Relaxed surfaces of ZnPr2 (I4/mmm)

Miller indices refer to the conventional cell with roughly a = 3.7 Å, c = 12.8 Å. A slab's termination, or an adsorbate's site, needn't be the most stable one. Unless it was free, the lattice is the bulk crystal's, which may come from another functional.

A (107) slab (12 Pr and 6 Zn atoms, net moment 1.3 μB), relaxed in RPBE:
18
Lattice="3.8013 0 0 -1.9007 14.7549 0 0 0 25.4419" pbc="T T F"
Pr 0 1.983 8.048
Zn 1.901 4.399 8.754
Pr 0 6.85 9.347
Pr 1.901 13.247 9.494
Zn 1.901 0.867 10.296
Pr 0 3.481 11.137
Pr 1.901 9.819 11.195
Zn 0 12.394 11.833
Pr 1.9 6.436 12.556
Pr 0.001 0.124 12.886
Zn 0 8.921 13.609
Pr 1.901 11.496 14.246
Pr 1.901 3.078 14.305
Zn 0 5.693 15.146
Pr 1.901 8.068 15.948
Pr 0 14.465 16.095
Zn 0 2.161 16.688
Pr 1.901 4.576 17.394

A (107) slab with H added as an adsorbate (1 H, 24 Pr and 12 Zn atoms, net moment 2 μB), relaxed in RPBE with the first 20 atoms held:
37
Lattice="7.6027 0 0 -1.9007 14.7549 0 0 0 25.4419" pbc="T T F"
Pr 0 1.983 6.798
Pr 3.801 1.983 6.798
Zn 1.901 4.399 7.504
Zn 5.702 4.399 7.504
Pr 0 6.85 8.097
Pr 3.801 6.85 8.097
Pr 1.901 13.247 8.244
Pr 5.702 13.247 8.244
Zn 1.901 0.867 9.046
Zn 5.702 0.867 9.046
Pr 0 3.481 9.887
Pr 3.801 3.481 9.887
Pr 1.901 9.819 9.945
Pr 5.702 9.819 9.945
Zn 0 12.394 10.583
Zn 3.801 12.394 10.583
Pr 1.9 6.436 11.306
Pr 5.701 6.436 11.306
Pr 0.001 0.124 11.636
Pr 3.802 0.124 11.636
Zn 0.03 8.933 12.366
Zn 3.768 8.933 12.368
Pr 5.699 11.464 12.974
Pr 1.903 3.062 13.063
Pr 5.701 3.061 13.066
Pr 1.9 11.525 13.164
Zn -0.005 5.664 13.89
Zn 3.807 5.665 13.898
Pr 1.896 8.025 14.71
Pr 5.703 8.053 14.681
Pr 0.102 14.404 14.834
Pr 3.701 14.402 14.842
H 1.901 12.834 15.164
Zn 0.001 2.132 15.405
Zn 3.803 2.172 15.484
Pr 1.901 4.577 16.153
Pr 5.703 4.582 16.159

A (107) slab with H added as an adsorbate (1 H, 24 Pr and 12 Zn atoms, net moment 3.3 μB), relaxed in RPBE with the first 20 atoms held:
37
Lattice="7.6027 0 0 -1.9007 14.7549 0 0 0 25.4419" pbc="T T F"
Pr 0 1.983 6.798
Pr 3.801 1.983 6.798
Zn 1.901 4.399 7.504
Zn 5.702 4.399 7.504
Pr 0 6.85 8.097
Pr 3.801 6.85 8.097
Pr 1.901 13.247 8.244
Pr 5.702 13.247 8.244
Zn 1.901 0.867 9.046
Zn 5.702 0.867 9.046
Pr 0 3.481 9.887
Pr 3.801 3.481 9.887
Pr 1.901 9.819 9.945
Pr 5.702 9.819 9.945
Zn 0 12.394 10.583
Zn 3.801 12.394 10.583
Pr 1.9 6.436 11.306
Pr 5.701 6.436 11.306
Pr 0.001 0.124 11.636
Pr 3.802 0.124 11.636
Zn -0.004 8.92 12.368
Zn 3.801 8.968 12.355
Pr 1.898 3.075 13.027
Pr 5.705 3.075 13.02
Pr 1.817 11.5 13.098
Pr 5.78 11.502 13.099
Zn -0.002 5.649 13.871
Zn 3.803 5.641 13.864
H -0.003 12.06 14.514
Pr 1.906 8.009 14.682
Pr 5.695 8.004 14.686
Pr 3.805 14.531 14.81
Pr -0.001 14.375 14.864
Zn 0.034 2.171 15.418
Zn 3.77 2.17 15.41
Pr 5.701 4.547 16.137
Pr 1.903 4.578 16.141

A (107) slab with H added as an adsorbate (1 H, 24 Pr and 12 Zn atoms, net moment 2.9 μB), relaxed in RPBE with the first 20 atoms held:
37
Lattice="7.6027 0 0 -1.9007 14.7549 0 0 0 25.4419" pbc="T T F"
Pr 0 1.983 6.798
Pr 3.801 1.983 6.798
Zn 1.901 4.399 7.504
Zn 5.702 4.399 7.504
Pr 0 6.85 8.097
Pr 3.801 6.85 8.097
Pr 1.901 13.247 8.244
Pr 5.702 13.247 8.244
Zn 1.901 0.867 9.046
Zn 5.702 0.867 9.046
Pr 0 3.481 9.887
Pr 3.801 3.481 9.887
Pr 1.901 9.819 9.945
Pr 5.702 9.819 9.945
Zn 0 12.394 10.583
Zn 3.801 12.394 10.583
Pr 1.9 6.436 11.306
Pr 5.701 6.436 11.306
Pr 0.001 0.124 11.636
Pr 3.802 0.124 11.636
Zn -0.001 8.911 12.344
Zn 3.8 8.916 12.344
Pr 1.921 3.088 13.047
Pr 5.681 3.088 13.044
Pr 1.9 11.478 12.993
Pr 5.698 11.47 12.997
Zn -0.001 5.673 13.904
Zn 3.801 5.674 13.958
Pr 1.897 8.062 14.676
Pr 5.702 8.06 14.678
Pr 0.03 14.466 14.839
Pr 3.772 14.466 14.837
Zn 0 2.103 15.311
Zn 3.803 2.199 15.43
Pr 1.779 4.555 16.259
Pr 5.826 4.551 16.258
H 0 4.795 17.703
